Relaxed structures: amorphous Si71Y29 oxynitride with 25% N

A learned potential made each cell by melting and quenching, and DFT then relaxed it at 0 K.

A cell of the glass, with its volume free (N15O46Si26Y11), relaxed in r2SCAN+rVV10:
98
Lattice="10.7161 0 0 0 10.7161 0 0 0 10.7161" pbc="T T T"
O 6.939 1.874 0.032
Si 5.355 1.998 0.314
Si 5.677 8.175 0.298
O 2.72 8.738 0.268
O 9.4 7.853 0.354
O 5.003 3.574 0.607
N 2.112 3.755 0.708
Si 3.634 4.543 0.651
O 6.542 6.916 0.886
N 0.47 9.606 1.223
N 0.878 1.461 1.398
O 9.14 2.783 1.554
Si 8.576 4.283 1.614
O 4.891 8.758 1.628
Si 9.773 8.732 1.663
O 8.521 9.791 1.738
O 5.25 1.193 1.768
Si 3.315 9.031 1.782
Y 7.88 1.139 1.938
O 9.821 5.35 1.906
N 3.812 5.635 1.876
Si 1.617 2.81 2.066
Si 1.089 0.048 2.341
N 2.867 10.552 2.391
O 2.661 7.949 2.747
Si 3.989 1.053 2.817
O 3.153 2.472 2.803
N 7.42 4.359 2.886
Y 5.921 6.052 2.883
Si 2.85 6.374 3.022
N 10.116 7.873 3.013
Si 10.403 6.244 3.14
O 1.302 5.815 3.257
O 0.924 3.177 3.482
O 0.301 0.109 3.736
O 6.615 7.784 3.99
N 7.34 1.706 4.095
O 4.671 0.884 4.265
Si 7.649 3.413 4.362
N 3.822 6.003 4.425
O 9.594 6.125 4.605
Y 2.581 3.97 4.776
Si 6.154 0.921 4.997
Y 9.362 8.551 4.955
N 9.178 3.573 5.137
Y 10.482 1.751 5.202
O 2.027 7.722 5.194
O 6.469 3.945 5.434
Si 6.236 8.438 5.382
O 6.384 10.052 5.404
Si 3.516 7.124 5.637
O 9.104 10.597 5.787
Si 9.659 5.006 5.868
O 0.701 5.232 6.021
O 4.743 8.121 5.983
O 1.629 2.537 6.177
Si 1.181 6.797 6.28
O 7.502 7.923 6.35
O 5.907 1.592 6.487
N 4.048 3.52 6.571
N 10.625 7.755 6.72
Si 5.718 3.281 6.754
O 2.721 6.555 7.064
O 1.225 10.102 7.164
Si 8.862 0.286 7.33
Si 2.842 2.625 7.291
N 8.921 5.532 7.305
O 9.521 1.743 7.498
Si 7.637 6.644 7.459
O 3.246 1.048 7.578
O 6.157 6.041 7.606
Si 0.257 8.936 7.827
O 7.505 0.253 8.236
O 6.453 3.417 8.237
O 9.602 9.765 8.151
Si 2.323 10.604 8.262
Y 5.288 0.047 8.43
O 3.439 9.448 8.484
O 2.303 3.167 8.701
O 7.959 7.397 8.902
Y 2.884 7.105 9.242
Y 8.391 2.635 9.255
N 0.781 8.264 9.294
O 1.011 5.37 9.495
N 1.423 0.23 9.708
Y 6.04 5.434 9.654
Y 9.735 6.27 9.65
Si 1.415 3.849 9.844
O 4.91 7.447 9.802
O 4.492 1.309 9.906
O 0.096 2.836 9.895
O 3.784 5.166 9.873
Y 8.339 9.493 9.981
O 6.244 9.536 10.298
O 9.443 0.778 10.359
Si 0.273 1.281 10.518
Si 1.274 9.387 10.47
O 8.207 4.654 10.677

A cell of the glass, with its volume free (N15O46Si26Y11), relaxed in r2SCAN+rVV10:
98
Lattice="11.0593 0 0 0 11.0593 0 0 0 11.0593" pbc="T T T"
O 5.508 1.876 0.159
Si 0.427 7.71 0.507
Si 6.102 7.652 0.503
Y 1.664 0.593 0.808
O 2.884 9.619 0.777
O 2.101 4.269 0.919
O 7.117 6.357 0.926
O 1.749 6.931 1.231
O 10.727 0.46 1.325
Si 5.053 2.057 1.686
O 10.785 8.489 1.743
N 5.371 8.327 1.835
O 3.617 1.163 1.869
O 4.632 3.597 1.918
O 8.216 4.32 1.907
Si 1.891 5.455 1.987
O 8.415 1.507 2.193
Si 7.405 5.652 2.382
Y 3.135 8.282 2.521
Si 9.995 1.016 2.609
O 3.379 5.751 2.693
Si 8.635 3.061 2.791
O 5.911 1.458 2.855
N 10.313 2.718 2.938
O 2.106 10.512 3.123
Si 3.523 0.227 3.231
Si 4.52 4.633 3.161
N 0.747 5.2 3.161
N 5.986 5.405 3.332
Si 5.909 8.997 3.263
O 7.375 9.697 3.335
Y 9.368 8.64 3.359
N 8.13 6.668 3.569
O 1.742 2.688 3.764
Si 0.389 3.659 3.767
N 4.648 10.089 3.782
N 9.799 10.978 3.918
Y 7.389 0.751 4.215
O 7.823 3.124 4.189
O 2.086 7.884 4.443
O 3.965 3.848 4.501
Si 6.65 6.532 4.485
O 5.754 7.9 4.488
N 3.667 1.098 4.696
Si 2.955 2.61 4.859
Y 0.778 6.342 5.175
N 10.929 3.982 5.386
Si 4.62 10.889 5.369
Si 10.039 0.371 5.54
O 10.482 8.208 5.514
Y 1.785 9.704 5.5
O 9.014 1.558 5.854
O 6.463 5.812 5.949
O 6.086 0.129 5.955
O 0.527 0.456 5.961
Y 8.75 3.659 6.081
O 2.246 2.604 6.338
N 7.891 7.909 6.467
O 3.773 10.14 6.518
Si 1.008 3.703 6.645
O 9.334 10.262 6.568
Si 9.354 8.544 6.704
N 1.833 5.143 6.776
Si 6.929 6.791 7.225
O 1.281 9.557 7.685
O 0.246 2.991 7.887
O 5.644 7.647 7.968
Y 1.271 0.851 8.102
O 8.264 3.058 8.092
O 0.711 7.005 8.067
Y 5.69 10.387 8.127
N 7.604 5.736 8.329
Si 1.89 5.868 8.253
N 9.814 8.728 8.422
Si 9.26 10.458 8.435
O 3.303 6.577 8.565
Si 0.458 8.521 8.638
O 7.697 10.596 8.649
O 4.955 1.227 8.731
N 10.335 0.522 8.958
Si 7.513 4.198 9.013
Si 4.504 7.446 9.123
O 6.007 3.67 9.344
O 3.937 9 9.359
O 1.571 4.892 9.517
Y 9.969 2.617 9.612
Si 5.016 2.451 9.757
O 2.349 11.049 9.834
O 3.531 3.125 9.986
Y 8.573 6.757 10.133
N 1.138 8.607 10.215
O 8.568 4.304 10.257
Si 2.619 9.502 10.251
O 1.07 2.425 10.492
Si 2.097 3.694 10.465
O 4.961 6.927 10.579
O 7.126 8.393 10.57
O 10.516 6.642 10.906

A cell of the glass, with its volume free (N16O45Si27Y10), relaxed in r2SCAN+rVV10:
98
Lattice="10.743 0 0 0 10.743 0 0 0 10.743" pbc="T T T"
O 6.954 7.24 0.015
Si 1.901 5.958 0.07
O 0.253 5.354 0.247
O 0.535 2.752 0.328
Si 3.82 0.253 0.516
Si 3.361 3.241 0.453
O 5.016 3.077 0.594
N 2.838 9.511 0.575
Si 8.316 1.898 0.768
Si 8.991 9.618 0.854
O 9.085 0.466 0.992
Si 10.474 3.949 1.029
Si 1.217 9.891 0.987
N 8.873 3.442 1.147
O 10.547 8.943 1.213
N 2.169 6.439 1.643
Si 7.338 7.404 1.563
O 7.008 1.75 1.729
Si 5.454 2.127 1.85
O 4.474 0.823 1.962
O 2.843 3.47 1.951
O 8.49 6.32 1.971
N 7.846 9.014 2.003
O 5.941 6.987 2.229
Y 10.661 6.897 2.287
O 1.356 10.729 2.321
O 0.132 4.399 2.558
Y 7.485 4.338 2.816
O 5.49 3.082 3.194
Si 2.714 6.541 3.206
O 10.223 1.424 3.433
O 1.689 7.868 3.607
Si 0.76 0.48 3.715
Si 5.722 7.107 3.84
Si 7.63 9.47 3.764
Y 3.335 3.309 3.928
Si 0.533 4.703 4.137
N 4.138 6.728 4.103
O 2.05 1.384 4.208
N 2.126 5.26 4.241
O 10.216 5.941 4.321
N 7.898 0.289 4.414
O 8.157 2.986 4.362
O 6.849 6.027 4.375
O 8.816 8.538 4.424
N 6.117 8.733 4.402
Si 9.029 1.616 4.521
N 0.584 9.997 4.838
Si 1.794 8.835 4.944
N 3.351 9.658 5.031
O 4.243 1.627 5.138
O 0.469 3.443 5.077
Si 3.034 0.582 5.277
Y 6.329 1.847 5.464
Y 8.611 6.696 5.552
Si 4.956 9.245 5.621
O 9.61 1.537 6.057
O 5.598 3.899 6.11
Y 3.19 6.18 6.111
O 1.663 7.766 6.207
Y 9.421 10.004 6.166
O 5.47 10.503 6.492
O 2.38 0.857 6.725
O 4.718 7.939 6.697
O 9.122 8.079 7.139
Y 0.266 3.177 7.155
O 7.481 5.421 7.179
O 10.13 5.477 7.212
O 6.995 1.713 7.538
Si 5.991 4.615 7.477
O 2.218 4.68 7.475
O 0.259 9.869 7.674
Si 1.511 0.119 7.971
N 4.725 5.684 8.016
Y 0.331 7.659 8.002
Si 8.827 5.212 8.126
Si 5.152 7.382 8.22
Y 4.488 0.827 8.337
O 6.729 7.795 8.323
O 4.107 3.007 8.351
O 8.977 3.584 8.423
N 0.946 1.632 8.575
Si 3.418 4.427 8.574
N 2.752 9.923 8.613
Si 7.576 2.648 8.689
O 6.543 3.892 8.856
O 8.848 6.378 9.266
Si 7.842 7.676 9.5
O 4.392 8.02 9.46
N 1.808 7.311 9.73
Si 2.904 8.672 9.755
O 7.854 1.754 9.966
O 8.71 8.961 10.082
O 5.053 0.084 10.242
Si 1.221 1.573 10.206
N 2.886 4.605 10.201
O 0.615 0.097 10.581
N 2.876 1.631 10.683

A cell of the glass, with its volume free (N15O46Si26Y11), relaxed in r2SCAN+rVV10:
98
Lattice="10.842 0 0 0 10.842 0 0 0 10.842" pbc="T T T"
O 9.824 4.798 0.037
Si 0.211 5.857 0.091
O 7.687 0.384 0.218
O 5.997 4.369 0.349
Y 8.018 3.647 0.536
Y 1.175 9.03 0.458
Si 2.083 0.896 0.777
O 3.917 6.712 1.119
O 0.121 7.046 1.144
O 6.945 8.665 1.19
N 9.518 1.809 1.384
N 1.597 2.306 1.681
Si 8.138 0.822 1.765
Y 9.125 8.337 1.783
O 10.47 9.93 1.788
N 2.367 10.454 1.871
O 5.147 10.248 1.965
O 6.981 2.029 2.095
O 3.743 4.067 2.144
Si 10.788 2.43 2.321
Si 3.759 5.71 2.371
Si 6.527 9.444 2.555
O 7.649 4.386 2.686
Si 2.873 2.823 2.788
O 10.351 3.976 2.805
Si 3.737 10.666 2.787
N 7.849 10.486 2.946
O 2.356 5.934 3.205
N 3.861 1.457 3.352
Si 7.092 2.976 3.415
O 4.962 6.132 3.384
Si 9.037 4.346 3.721
O 9.918 8.286 3.729
O 0.08 1.621 3.814
Y 0.339 10.079 3.802
O 6.336 8.583 3.886
O 3.714 9.667 4.038
N 2.005 3.387 4.18
O 5.803 2.908 4.336
O 8.452 2.882 4.328
Si 2.093 5.067 4.591
N 8.933 5.692 4.621
Si 4.767 1.727 4.839
Si 1.118 2.181 5.004
Si 4.817 6.325 4.986
O 1.577 8.653 5.165
Y 7.54 9.61 5.315
O 1.719 0.701 5.43
O 3.571 5.228 5.366
Si 3.158 8.941 5.374
O 0.91 5.598 5.474
Y 10.441 7.279 5.475
O 5.577 0.464 5.606
O 4.129 7.669 5.586
O 9.779 10.02 5.657
Si 7.801 5.921 5.849
O 3.847 2.346 5.969
N 6.072 5.817 5.958
O 8.048 7.556 6.202
O 0.509 2.671 6.416
N 3.454 9.995 6.727
Si 2.152 0.199 6.987
Y 4.561 4.038 6.984
O 6.406 2.936 7.121
Si 5.053 10.589 7.126
N 8.358 5.048 7.233
O 6.155 9.378 7.175
Si 10.113 9.965 7.228
O 10.205 8.327 7.618
O 0.778 10.419 7.573
Si 1.203 2.636 7.947
Si 7.332 3.911 7.951
Y 6.494 7.295 7.999
N 2.436 1.467 8.1
O 9.003 10.671 8.11
N 1.65 4.238 8.203
N 5.012 0.531 8.642
Y 10.067 4.494 8.553
O 6.138 4.921 8.662
O 10.734 2.372 8.881
Si 9.725 7.874 9.131
Si 3.786 1.569 9.185
O 8.176 3.285 9.208
O 8.208 7.42 9.252
N 3.96 3.309 9.41
O 10.763 6.583 9.412
Si 2.606 4.582 9.511
N 3.899 5.73 9.541
Si 5.104 4.521 9.908
O 5.278 8.016 9.851
Y 9.776 0.637 9.986
O 2.686 8.161 10.119
O 10.048 9.054 10.18
Si 3.933 7.223 10.377
Y 5.8 10.098 10.524
O 1.018 0.342 10.554
O 3.508 1.078 10.763
O 1.627 5.049 10.784

A cell of the glass, with its volume free (N15O46Si26Y11), relaxed in r2SCAN+rVV10:
98
Lattice="10.818 0 0 0 10.818 0 0 0 10.818" pbc="T T T"
Si 10.188 7.317 0.12
N 10.207 3.533 0.247
O 8.904 6.355 0.45
Si 9.85 1.866 0.502
O 0.094 0.644 0.604
O 2.462 6.088 0.696
O 3.363 10.103 0.689
Si 7.335 5.919 0.81
O 0.277 7.73 1.346
O 6.294 1.155 1.379
O 7.68 4.466 1.472
Y 6.015 9.528 1.482
O 2.427 3.836 1.608
Si 9.234 3.929 1.643
O 8.207 10.457 1.718
O 2.345 1.212 1.931
O 6.742 6.953 1.929
N 9.031 2.211 2.012
Si 3.011 5.348 2.009
Y 10.328 9.682 2.041
O 4.649 5.404 2.14
O 4.445 8 2.175
Si 3.027 10.545 2.235
Si 7.77 1.122 2.263
O 10.023 5.047 2.568
Si 2.795 2.589 2.684
Si 5.359 1.465 2.753
Si 5.325 6.773 2.769
O 1.851 9.598 2.89
N 4.555 10.758 2.948
N 4.438 2.786 2.962
N 9.328 7.848 3.337
O 2.562 5.874 3.473
Si 9.536 6.211 3.647
O 6.8 9.182 3.604
N 6.844 1.432 3.72
N 2.11 2.933 4.128
O 9.351 10.334 4.061
O 8.215 5.467 4.226
Y 1.802 7.824 4.245
Si 8.346 8.967 4.162
N 5.619 6.515 4.472
Y 3.982 4.211 4.836
O 10.728 6.168 4.845
Y 5.209 10.137 5.047
Si 6.902 2.383 5.138
Si 6.866 5.43 5.087
O 3.788 8.335 5.123
N 6.239 3.896 5.252
O 3.293 0.103 5.629
Si 1.491 2.519 5.561
O 8.48 2.339 5.691
O 0.868 0.997 5.895
N 0.218 3.532 5.937
Si 4.714 7.214 5.867
N 8.193 8.926 5.867
O 1.037 9.23 5.921
O 5.876 1.385 6.083
Si 0.021 5.232 6.219
Y 9.573 10.817 6.168
Si 1.937 10.576 6.344
N 3.851 5.911 6.413
O 7.21 6.2 6.499
O 2.731 2.843 6.645
Si 9.528 3.253 6.679
Si 7.418 7.787 6.801
O 1.197 6.13 6.976
N 9.42 4.893 7.096
N 5.734 8.229 7.05
Si 5.576 1.294 7.715
Si 2.789 5.969 7.694
O 9.554 2.074 7.854
O 1.915 10.463 7.955
O 4.987 10.616 7.976
Y 0.865 8.364 8.15
O 7.084 1.26 8.247
O 8.356 7.653 8.199
O 9.785 9.836 8.153
O 4.584 2.402 8.313
Si 3.063 3.063 8.268
O 2.803 7.369 8.531
Si 5.642 9.206 8.532
N 2.811 4.651 8.692
Si 8.267 2.106 8.938
Y 8.477 5.498 9.03
Si 8.668 9.078 9.022
O 7.17 9.65 9.045
O 7.744 3.565 9.124
O 2.093 2.342 9.368
O 10.807 6.505 9.657
O 5.037 8.723 9.927
Y 1.861 0.297 10.128
O 1.331 9.035 10.084
O 8.781 1.283 10.212
O 6.641 5.989 10.216
Y 1.35 4.468 10.404
O 9.331 8.695 10.458
Y 3.119 7.999 10.718

A cell of the glass, with its volume free (N15O46Si26Y11), relaxed in r2SCAN+rVV10:
98
Lattice="10.9121 0 0 0 10.9121 0 0 0 10.9121" pbc="T T T"
Si 4.454 1.06 0.157
N 9.408 5.638 0.335
Si 0.02 10.136 0.339
Si 7.117 3.039 0.37
N 5.862 1.936 0.484
Si 0.176 5.26 0.471
Si 4.393 7.068 0.55
O 3.078 8.041 0.511
N 10.554 0.793 0.829
O 0.506 3.725 0.871
O 5.61 8.145 0.908
Si 5.806 9.726 1.1
N 4.231 10.48 1.163
Si 2.874 9.351 1.428
N 1.166 9.591 1.438
O 0.654 6.405 1.547
Y 8.342 0.85 1.635
Si 8.666 6.451 1.633
O 8.457 8.104 1.602
O 7.186 5.92 1.798
N 4.383 6.005 1.847
O 7.813 3.045 1.893
Y 0.932 2.126 2.339
O 6.507 10.208 2.495
Si 5.839 6.235 2.68
O 2.803 1.085 2.975
O 9.471 6.115 3.057
Si 0.169 6.604 3.083
Si 1.113 9.419 3.131
N 2.791 9.024 3.174
O 0.112 8.174 3.543
O 9.892 2.078 3.554
O 4.445 2.918 3.656
O 6.187 4.904 3.672
N 5.672 7.563 3.724
O 8.864 10.647 3.69
O 0.551 10.787 3.848
O 1.162 5.729 3.94
Y 3.468 6.936 3.87
Y 7.529 8.741 3.94
Y 4.5 10.335 3.999
Y 8.188 3.847 4.054
Si 3.178 2.048 4.214
Si 10.06 0.617 4.306
O 1.87 2.953 4.516
Si 5.165 4.019 4.584
O 4.013 4.959 5.204
O 6.351 10.307 5.264
O 3.81 1.101 5.382
O 6.334 3.264 5.453
O 8.916 4.821 5.766
Y 1.806 4.858 5.773
O 2.348 7.148 5.809
O 10.287 0.929 5.883
O 3.803 9.334 6.002
O 7.492 8.185 6.151
Si 7.038 9.708 6.607
Si 3.2 8.06 6.823
O 8.448 10.445 6.836
Si 9.883 0.056 7.182
Si 9.375 4.55 7.309
Y 4.066 0.231 7.408
N 0.146 4.76 7.4
O 10.887 9.728 7.449
O 4.358 7.183 7.542
Y 6.281 3.199 7.641
N 8.604 3.16 7.857
O 5.607 5.212 7.944
Y 6.602 7.23 7.945
O 1.968 0.472 7.995
O 2.636 5.507 7.978
N 6.144 9.563 8.022
O 4.19 2.396 8.107
O 2.348 8.731 8.078
Si 1.326 9.938 8.319
O 8.613 5.662 8.369
O 9.858 0.931 8.595
N 7.003 1.169 8.588
Si 1.249 4.881 8.618
Si 4.198 5.728 8.661
Si 8.473 1.89 8.893
O 1.782 3.336 8.937
Si 6.392 10.685 9.282
Si 3.379 2.975 9.415
O 4.803 0.122 9.661
O 4 4.412 9.736
Y 0.805 1.633 9.914
O 4.643 6.732 9.898
O 0.966 10.2 9.888
O 0.889 5.641 9.982
Si 8.219 5.705 9.982
N 7.664 7.315 10.002
O 7.163 4.435 10.355
O 8.46 2.212 10.531
N 3.014 1.871 10.661
O 9.676 9.253 10.69
N 7.092 10.044 10.821
Si 8.173 8.628 10.882
